Relaxed structures: I4/mmm In(101) on C2/m NbTe2(20-1)

12 cells of In(101) on 3 of NbTe2(20-1), with [13-1] along [010]; the film is strained by −2.3% and −3.9% in the plane and +5.0% along its normal. The learned potential PET-MAD placed the film on the substrate, for up to three pairs of terminations. DFT then relaxed up to 6 Å on each side of the interface, with the rest of the substrate held and the rest of the film rigid, and the same atoms of each slab alone.

The interface (In60Nb18Te36), relaxed in r2SCAN+rVV10:
114
Lattice="-11.0349 0 0 -5.5174 -9.7356 0 0 0 38.4" pbc="T T F"
Te -11.04 -4.24 6.848
Te -7.362 -4.24 6.848
Te -3.683 -4.24 6.848
Te -9.196 -1.142 6.811
Te -5.518 -1.142 6.811
Te -1.839 -1.142 6.811
Te -12.878 -7.592 7.335
Te -9.199 -7.592 7.335
Te -5.521 -7.592 7.335
Nb -11.033 -0.468 8.727
Nb -7.354 -0.468 8.727
Nb -3.676 -0.468 8.727
Nb -11.038 -6.013 8.846
Nb -7.36 -6.013 8.846
Nb -3.682 -6.013 8.846
Nb -9.202 -3.236 8.774
Nb -5.524 -3.236 8.774
Nb -1.845 -3.236 8.774
Te -14.717 -8.621 10.202
Te -11.039 -8.621 10.202
Te -7.361 -8.621 10.202
Te -11.038 -2.27 10.693
Te -7.36 -2.27 10.693
Te -3.682 -2.27 10.693
Te -12.877 -5.327 10.75
Te -9.198 -5.327 10.75
Te -5.52 -5.327 10.75
Te -12.858 -7.783 13.524
Te -9.209 -7.796 13.49
Te -5.578 -7.798 13.496
Te -5.496 -1.122 13.531
Te -1.887 -1.124 13.531
Te -9.206 -1.044 13.682
Te -3.7 -4.473 14.009
Te -11.046 -4.475 14.076
Te -7.383 -4.466 14.05
Nb -14.767 -7.07 15.377
Nb -10.996 -7.061 15.426
Nb -7.41 -7.05 15.415
Nb -5.499 -2.898 15.535
Nb -1.904 -2.892 15.537
Nb -7.142 -0.11 15.511
Nb -3.699 -0.103 15.515
Nb -0.238 -0.113 15.505
Nb -9.209 -2.888 15.566
Te -12.911 -5.49 16.91
Te -5.529 -5.46 16.92
Te -9.195 -5.478 16.981
Te -14.733 -8.88 17.312
Te -11.02 -8.795 17.48
Te -7.407 -8.787 17.474
Te -11.088 -2.198 17.456
Te -7.349 -2.19 17.459
Te -3.7 -2.196 17.478
In -13.714 -6.032 19.837
In -8.463 -5.985 19.958
In -5.555 -4.658 20.029
In -13.868 -9.276 20.541
In -5.598 -7.71 20.541
In -11.1 -7.676 20.599
In -2.898 -2.853 20.64
In -8.293 -2.84 20.613
In -11.086 -1.205 20.569
In -5.577 -1.211 20.618
In -8.33 -9.293 20.66
In -11.119 -4.395 20.67
In -4.688 -5.964 23.194
In -7.442 -7.611 23.336
In -15.708 -9.214 23.418
In -10.24 -9.215 23.443
In -12.995 -7.589 23.357
In -10.172 -5.985 23.384
In -12.968 -4.424 23.415
In -7.426 -4.414 23.351
In -4.689 -2.776 23.378
In -10.229 -2.736 23.435
In -7.459 -1.15 23.402
In -1.942 -1.125 23.459
In -12.132 -9.198 26.186
In -6.614 -9.198 26.186
In -14.891 -7.575 26.186
In -9.373 -7.575 26.186
In -12.132 -5.952 26.186
In -6.614 -5.952 26.186
In -9.373 -4.33 26.186
In -3.856 -4.33 26.186
In -12.132 -2.707 26.186
In -6.615 -2.707 26.186
In -9.373 -1.085 26.186
In -3.856 -1.085 26.186
In -13.98 -9.186 28.98
In -8.463 -9.186 28.98
In -11.222 -7.563 28.98
In -5.704 -7.563 28.98
In -13.98 -5.941 28.98
In -8.463 -5.941 28.98
In -11.222 -4.318 28.98
In -5.704 -4.318 28.98
In -8.463 -2.695 28.98
In -2.946 -2.695 28.98
In -11.222 -1.073 28.98
In -5.704 -1.073 28.98
In -15.831 -9.166 31.769
In -10.314 -9.166 31.769
In -13.073 -7.543 31.769
In -7.555 -7.543 31.769
In -10.314 -5.921 31.769
In -4.796 -5.921 31.769
In -13.073 -4.298 31.769
In -7.555 -4.298 31.769
In -10.314 -2.676 31.769
In -4.796 -2.676 31.769
In -7.555 -1.053 31.769
In -2.038 -1.053 31.769

The strained slab of I4/mmm In(101) alone (In60), relaxed in r2SCAN+rVV10:
60
Lattice="-11.0349 0 0 -5.5174 -9.7356 0 0 0 25.6" pbc="T T F"
In -13.885 -9.159 7.226
In -8.369 -9.159 7.224
In -11.129 -7.531 7.223
In -5.61 -7.536 7.226
In -13.891 -5.913 7.217
In -8.364 -5.913 7.231
In -11.129 -4.295 7.225
In -5.608 -4.286 7.232
In -8.37 -2.67 7.225
In -2.847 -2.67 7.226
In -11.127 -1.047 7.231
In -5.609 -1.043 7.227
In -15.759 -9.17 10.021
In -10.241 -9.17 10.019
In -12.998 -7.547 10.022
In -7.484 -7.548 10.021
In -10.24 -5.925 10.018
In -4.725 -5.926 10.025
In -13 -4.303 10.02
In -7.484 -4.302 10.02
In -10.24 -2.682 10.023
In -4.725 -2.68 10.021
In -7.484 -1.057 10.021
In -1.967 -1.06 10.023
In -12.117 -9.123 12.8
In -6.6 -9.123 12.8
In -14.876 -7.5 12.8
In -9.358 -7.5 12.8
In -12.117 -5.877 12.8
In -6.6 -5.877 12.8
In -9.358 -4.255 12.8
In -3.841 -4.255 12.8
In -12.117 -2.632 12.8
In -6.6 -2.632 12.8
In -9.358 -1.01 12.8
In -3.841 -1.01 12.8
In -13.966 -9.111 15.594
In -8.448 -9.111 15.594
In -11.207 -7.488 15.594
In -5.689 -7.488 15.594
In -13.966 -5.866 15.594
In -8.448 -5.866 15.594
In -11.207 -4.243 15.594
In -5.689 -4.243 15.594
In -8.448 -2.62 15.594
In -2.931 -2.62 15.594
In -11.207 -0.998 15.594
In -5.689 -0.998 15.594
In -15.816 -9.091 18.383
In -10.299 -9.091 18.383
In -13.058 -7.468 18.383
In -7.54 -7.468 18.383
In -10.299 -5.846 18.383
In -4.782 -5.846 18.383
In -13.058 -4.223 18.383
In -7.54 -4.223 18.383
In -10.299 -2.601 18.383
In -4.782 -2.601 18.383
In -7.54 -0.978 18.383
In -2.023 -0.978 18.383
